Relaxed structures: I-42m Cu2HgGeS4(110) on P2/c ScTaO4(110)

2 cells of Cu2HgGeS4(110) on 2 of ScTaO4(110), with [1-10] along [1-10]; the film is strained by −1.9% and −4.5% in the plane and +2.6% along its normal. The learned potential PET-MAD placed the film on the substrate, for up to three pairs of terminations. DFT then relaxed up to 6 Å on each side of the interface, with the rest of the substrate held and the rest of the film rigid, and the same atoms of each slab alone.

The interface (24 Cu, 12 Ge, 12 Hg, 80 O, 48 S, 20 Sc and 20 Ta atoms), relaxed in r2SCAN+rVV10:
216
Lattice="-0.1221 7.4342 0 -10.2169 0 0 0 0 57.6" pbc="T T F"
O -8.853 0.898 6.938
O -3.745 0.898 6.938
O -8.394 4.347 7.002
O -3.286 4.347 7.002
Sc -8.621 6.354 7.571
Sc -3.513 6.354 7.571
Ta -8.872 2.64 7.682
Ta -3.764 2.64 7.682
O -5.492 3.022 8.095
O -0.383 3.022 8.095
O -6.865 6.916 8.193
O -1.757 6.916 8.193
O -7.984 2.359 9.316
O -2.876 2.359 9.316
O -9.606 6.033 9.329
O -4.498 6.033 9.329
Ta -6.19 6.923 9.918
Ta -1.082 6.923 9.918
Sc -6.192 3.192 9.966
Sc -1.083 3.192 9.966
O -5.337 1.213 10.166
O -0.229 1.213 10.166
O -7.102 5.03 10.2
O -1.994 5.03 10.2
O -9.549 3.717 11.017
O -4.441 3.717 11.017
O -7.835 7.325 10.97
O -2.727 7.325 10.97
Sc -8.721 1.682 11.231
Sc -3.613 1.682 11.231
Ta -8.745 5.409 11.232
Ta -3.637 5.409 11.232
O -5.266 6.382 11.762
O -0.158 6.382 11.762
O -6.998 2.675 11.886
O -1.889 2.675 11.886
O -7.994 5.328 12.96
O -2.885 5.328 12.96
O -9.679 1.627 13.06
O -4.571 1.627 13.06
Ta -6.202 2.616 13.595
Ta -1.094 2.616 13.595
Sc -6.263 6.332 13.596
Sc -1.155 6.332 13.596
O -7.125 0.713 13.833
O -2.017 0.713 13.833
O -5.439 4.335 13.8
O -0.331 4.335 13.8
O -7.834 2.98 14.659
O -2.725 2.98 14.659
O -9.642 6.793 14.692
O -4.533 6.793 14.692
Ta -8.757 1.078 14.896
Ta -3.648 1.078 14.896
Sc -8.818 4.796 14.896
Sc -3.709 4.796 14.896
O -5.28 2.066 15.432
O -0.171 2.066 15.432
O -7.087 5.8 15.532
O -1.979 5.8 15.532
O -7.994 0.995 16.626
O -2.885 0.995 16.626
O -9.802 4.729 16.726
O -4.693 4.729 16.726
Sc -6.263 1.999 17.262
Sc -1.155 1.999 17.262
Ta -6.324 5.717 17.261
Ta -1.216 5.717 17.261
O -5.439 0.002 17.466
O -0.331 0.002 17.466
O -7.247 3.815 17.499
O -2.139 3.815 17.499
O -7.956 6.082 18.325
O -2.848 6.082 18.325
O -9.642 2.46 18.358
O -4.533 2.46 18.358
Sc -8.818 0.463 18.561
Sc -3.709 0.463 18.561
Ta -8.879 4.179 18.562
Ta -3.77 4.179 18.562
O -5.402 5.168 19.098
O -0.293 5.168 19.098
O -7.087 1.467 19.198
O -1.979 1.467 19.198
O -8.079 4.105 20.266
O -2.978 4.123 20.279
O -9.807 0.413 20.398
O -4.715 0.411 20.385
Ta -6.353 1.387 20.936
Ta -1.216 1.365 20.918
Sc -6.358 5.095 20.92
Sc -1.247 5.113 20.941
O -5.515 3.058 21.146
O -0.451 3.08 21.126
O -7.364 6.89 21.18
O -2.265 6.895 21.169
O -7.996 1.757 21.952
O -2.854 1.752 21.968
O -9.738 5.589 21.982
O -4.644 5.553 22
Sc -8.925 3.596 22.145
Sc -3.743 3.595 22.212
Ta -3.931 7.294 22.179
Ta -8.976 7.301 22.275
O -5.504 0.735 22.822
O -0.35 0.75 22.839
O -7.128 4.395 22.81
O -1.983 4.48 22.924
O -3.314 7.325 23.921
O -4.564 3.631 24.044
O -9.645 3.785 23.991
O -8.232 7.27 23.966
Ta -6.284 4.044 24.437
Sc -1.478 0.553 24.524
Ta -1.096 4.196 24.583
Sc -6.302 0.298 24.663
O -1.718 2.51 25.072
O -6.828 2.344 25.184
O -6.263 5.725 25.205
O -1.401 6.017 25.3
S -4.319 0.434 26.702
Cu -7.945 2.739 26.724
Cu -2.787 6.402 26.675
S -9.564 4.173 26.807
Ge -5.503 0.235 28.534
S -2.012 2.303 28.507
S -7.173 6.067 28.474
S -7.09 1.858 28.596
Ge -0.508 3.931 28.619
S -2.095 5.539 28.633
Hg -5.984 4.043 29.036
Hg -0.829 0.266 29.069
S -4.257 0.219 30.408
S -9.403 3.936 30.437
Cu -8.068 5.79 30.541
Cu -8.12 2.07 30.613
Cu -2.92 2.058 30.566
Cu -3.108 5.793 30.647
S -9.309 0.164 30.849
S -4.274 3.874 30.849
Hg -5.519 0.213 32.611
Ge -0.472 0.199 32.617
S -1.929 1.875 32.621
S -7.05 2.21 32.619
Ge -5.642 3.916 32.617
Hg -0.471 3.931 32.611
S -7.099 5.592 32.621
S -2.002 5.927 32.619
S -9.338 0.181 34.398
S -4.29 3.898 34.398
Cu -8.116 2.061 34.617
Cu -3.01 2.057 34.608
Cu -8.18 5.774 34.608
Cu -3.068 5.779 34.617
S -4.235 0.18 34.818
S -9.405 3.897 34.818
Ge -5.581 0.199 36.602
Hg -0.41 0.213 36.596
S -7.038 1.875 36.606
S -1.942 2.21 36.604
Hg -5.58 3.931 36.596
Ge -0.533 3.916 36.602
S -1.99 5.592 36.606
S -7.111 5.927 36.604
S -4.229 0.181 38.383
S -9.399 3.898 38.383
Cu -8.119 2.057 38.593
Cu -3.007 2.061 38.602
Cu -8.177 5.779 38.602
Cu -3.071 5.774 38.593
S -9.344 0.18 38.803
S -4.296 3.897 38.803
Hg -5.519 0.213 40.581
Ge -0.472 0.199 40.587
S -1.929 1.875 40.591
S -7.05 2.21 40.589
Ge -5.642 3.916 40.587
Hg -0.471 3.931 40.581
S -7.099 5.592 40.591
S -2.002 5.927 40.589
S -9.338 0.181 42.368
S -4.29 3.898 42.368
Cu -8.116 2.061 42.587
Cu -3.01 2.057 42.578
Cu -8.18 5.774 42.578
Cu -3.068 5.779 42.587
S -4.235 0.18 42.788
S -9.405 3.897 42.788
Ge -5.581 0.199 44.572
Hg -0.41 0.213 44.566
S -7.038 1.875 44.575
S -1.942 2.21 44.574
Hg -5.58 3.931 44.566
Ge -0.533 3.916 44.572
S -1.99 5.592 44.575
S -7.111 5.927 44.574
S -4.165 0.145 46.298
S -9.335 3.862 46.298
Cu -3.075 2.112 46.519
Cu -8.245 5.829 46.519
Cu -8.046 2.004 46.637
Cu -2.998 5.721 46.637
S -9.436 0.2 46.836
S -4.389 3.917 46.836
Hg -5.848 0.458 48.062
Hg -0.8 4.175 48.062
S -1.898 1.928 48.453
S -7.067 5.645 48.453
Ge -0.485 0.184 48.746
S -7.221 2.311 48.735
Ge -5.655 3.901 48.746
S -2.174 6.028 48.735
Cu -3.232 2.703 49.893
Cu -8.402 6.42 49.893
S -9.71 0.32 50.661
S -4.663 4.037 50.661

The strained slab of I-42m Cu2HgGeS4(110) alone (24 Cu, 12 Ge, 12 Hg and 48 S atoms), relaxed in r2SCAN+rVV10:
96
Lattice="-0.1221 7.4342 0 -10.2169 0 0 0 0 38.4" pbc="T T F"
S -4.57 0.319 7.131
S -9.739 4.037 7.131
Cu -8.316 2.693 7.905
Cu -3.269 6.41 7.906
Ge -5.548 0.194 9.049
Ge -0.501 3.911 9.049
S -2.083 2.335 9.073
S -7.252 6.051 9.074
S -6.961 1.936 9.334
S -1.913 5.653 9.334
Hg -0.712 0.471 9.713
Hg -5.881 4.188 9.713
S -4.299 0.21 10.965
S -9.469 3.927 10.965
Cu -2.918 2.022 11.166
Cu -8.088 5.739 11.167
Cu -8.14 2.123 11.263
Cu -3.093 5.84 11.264
S -9.253 0.165 11.488
S -4.205 3.882 11.488
Hg -5.497 0.225 13.219
Ge -0.45 0.211 13.225
S -1.907 1.887 13.228
S -7.028 2.222 13.226
Ge -5.62 3.928 13.225
Hg -0.449 3.942 13.219
S -7.077 5.604 13.228
S -1.981 5.939 13.226
S -9.316 0.193 15.006
S -4.269 3.91 15.006
Cu -8.094 2.073 15.224
Cu -2.989 2.069 15.215
Cu -8.158 5.786 15.215
Cu -3.046 5.79 15.224
S -4.213 0.192 15.425
S -9.383 3.909 15.425
Ge -5.559 0.211 17.209
Hg -0.388 0.225 17.203
S -7.016 1.887 17.213
S -1.92 2.222 17.211
Hg -5.558 3.942 17.203
Ge -0.512 3.928 17.209
S -1.968 5.604 17.213
S -7.089 5.939 17.211
S -4.207 0.193 18.991
S -9.377 3.91 18.991
Cu -8.097 2.069 19.2
Cu -2.985 2.073 19.209
Cu -8.155 5.79 19.209
Cu -3.05 5.786 19.2
S -9.322 0.192 19.41
S -4.274 3.909 19.41
Hg -5.497 0.225 21.188
Ge -0.45 0.211 21.194
S -1.907 1.887 21.198
S -7.028 2.222 21.196
Ge -5.62 3.928 21.194
Hg -0.449 3.942 21.188
S -7.077 5.604 21.198
S -1.981 5.939 21.196
S -9.316 0.193 22.975
S -4.269 3.91 22.975
Cu -8.094 2.073 23.194
Cu -2.989 2.069 23.185
Cu -8.158 5.786 23.185
Cu -3.046 5.79 23.194
S -4.213 0.192 23.395
S -9.383 3.909 23.395
Ge -5.559 0.211 25.179
Hg -0.388 0.225 25.173
S -7.016 1.887 25.183
S -1.92 2.222 25.181
Hg -5.558 3.942 25.173
Ge -0.512 3.928 25.179
S -1.968 5.604 25.183
S -7.089 5.939 25.181
S -4.143 0.157 26.905
S -9.313 3.874 26.905
Cu -3.054 2.124 27.126
Cu -8.223 5.841 27.126
Cu -8.024 2.016 27.244
Cu -2.976 5.733 27.244
S -9.415 0.212 27.443
S -4.367 3.929 27.443
Hg -5.826 0.47 28.669
Hg -0.778 4.187 28.669
S -1.876 1.94 29.06
S -7.046 5.657 29.06
S -7.199 2.323 29.343
S -2.152 6.04 29.343
Ge -0.464 0.196 29.353
Ge -5.633 3.913 29.353
Cu -3.211 2.715 30.5
Cu -8.38 6.432 30.5
S -9.688 0.332 31.268
S -4.641 4.049 31.268
